Relaxed surfaces of Zr3Ti2Ga3 (P63/mcm)

Miller indices refer to the conventional cell with roughly a = 8.0 Å, c = 5.5 Å. A slab's termination, or an adsorbate's site, needn't be the most stable one. Unless it was free, the lattice is the bulk crystal's, which may come from another functional.

A (0001) slab (24 Ga, 16 Ti and 24 Zr atoms, net moment 11.6 μB), relaxed in RPBE:
64
Lattice="8.0151 0 0 0 13.8826 0 0 0 26.0798" pbc="T T F"
Ti 3.944 2.344 7.719
Ti 7.952 4.597 7.719
Ga 3.183 0.008 8.826
Ga 7.191 6.933 8.826
Ga 6.397 2.725 8.869
Ga 2.39 4.216 8.869
Zr 0.993 1.751 9.01
Zr 5.001 5.191 9.01
Zr 4.971 8.632 9.033
Ga 2.38 9.768 9.017
Ga 6.387 11.056 9.017
Zr 0.964 12.192 9.033
Zr 2.008 6.97 9.064
Zr 6.015 13.854 9.064
Ti 4.001 2.319 10.231
Ti 8.008 4.623 10.231
Ti 7.99 9.191 10.152
Ti 3.983 11.633 10.152
Zr 5.965 6.96 11.624
Ga 5.618 9.755 11.617
Ga 1.611 11.069 11.617
Zr 1.957 13.864 11.624
Ga 4.794 0.004 11.715
Zr 7.024 1.703 11.669
Ga 1.602 2.767 11.695
Ga 5.61 4.174 11.695
Zr 3.016 5.238 11.669
Ga 0.787 6.938 11.715
Zr 3.043 8.612 11.664
Zr 7.051 12.212 11.664
Ti 8.012 9.277 13.016
Ti 4.004 11.547 13.016
Ti 4.011 2.336 13.064
Ti 0.004 4.605 13.064
Zr 0.964 1.67 14.416
Zr 4.972 5.271 14.416
Ga 7.228 6.945 14.365
Zr 4.999 8.644 14.411
Ga 2.406 9.708 14.384
Ga 6.413 11.116 14.384
Zr 0.991 12.18 14.411
Ga 3.221 13.879 14.365
Zr 6.058 0.019 14.456
Ga 6.404 2.814 14.463
Ga 2.397 4.127 14.463
Zr 2.051 6.922 14.456
Ti 0.007 9.26 15.849
Ti 4.015 11.564 15.849
Ti 4.032 2.25 15.928
Ti 0.025 4.692 15.928
Zr 2 0.029 17.016
Zr 7.051 1.691 17.047
Zr 3.044 5.25 17.047
Zr 6.007 6.913 17.016
Ga 1.628 2.827 17.063
Ga 5.636 4.115 17.063
Zr 3.014 8.692 17.069
Zr 7.022 12.132 17.069
Ga 5.625 9.666 17.211
Ga 1.618 11.157 17.211
Ga 0.824 6.949 17.254
Ga 4.832 13.874 17.254
Ti 0.063 9.285 18.36
Ti 4.071 11.539 18.36

A (0001) slab with H added as an adsorbate (24 Ga, 1 H, 16 Ti and 24 Zr atoms, net moment 11 μB), relaxed in RPBE with the first 34 atoms held:
65
Lattice="8.0151 0 0 0 13.8826 0 0 0 26.0798" pbc="T T F"
Ti 3.944 2.344 6.469
Ti 7.952 4.597 6.469
Ga 3.183 0.008 7.576
Ga 6.397 2.725 7.619
Ga 2.39 4.216 7.619
Ga 7.191 6.933 7.576
Zr 0.993 1.751 7.76
Zr 5.001 5.191 7.76
Zr 2.008 6.97 7.814
Zr 4.971 8.632 7.783
Ga 2.38 9.768 7.767
Ga 6.387 11.056 7.767
Zr 0.964 12.192 7.783
Zr 6.015 13.854 7.814
Ti 7.99 9.191 8.902
Ti 3.983 11.633 8.902
Ti 4.001 2.319 8.981
Ti 8.008 4.623 8.981
Zr 7.024 1.703 10.419
Ga 1.602 2.767 10.445
Ga 5.61 4.174 10.445
Zr 3.016 5.238 10.419
Zr 5.965 6.96 10.374
Zr 3.043 8.612 10.414
Ga 5.618 9.755 10.367
Ga 1.611 11.069 10.367
Zr 7.051 12.212 10.414
Zr 1.957 13.864 10.374
Ga 4.794 0.004 10.465
Ga 0.787 6.938 10.465
Ti 4.011 2.336 11.814
Ti 0.004 4.605 11.814
Ti 8.012 9.277 11.766
Ti 4.004 11.547 11.766
Ga 3.219 0 13.116
Ga 7.228 6.941 13.138
Zr 5 8.644 13.149
Ga 6.412 11.117 13.14
Zr 6.059 0.021 13.206
Zr 0.96 1.67 13.166
Ga 6.401 2.817 13.216
Ga 2.395 4.126 13.226
Zr 4.968 5.272 13.163
Zr 2.048 6.921 13.2
Ga 2.409 9.706 13.151
Zr 0.994 12.177 13.161
Ti 0.008 9.267 14.594
Ti 4.011 11.578 14.596
Ti 4.032 2.253 14.679
Ti 0.026 4.679 14.681
Zr 2 0.018 15.771
Zr 7.055 1.694 15.801
Ga 1.638 2.83 15.808
Ga 5.638 4.117 15.807
Zr 3.056 5.278 15.803
Zr 5.955 6.942 15.777
Zr 3.037 8.64 15.847
Zr 7.035 12.147 15.823
Ga 5.629 9.698 15.935
Ga 4.834 -0.001 16.007
Ga 0.788 6.942 15.977
Ga 1.628 11.141 15.963
H 4.034 6.935 16.681
Ti 0.057 9.285 17.097
Ti 4.07 11.549 17.107
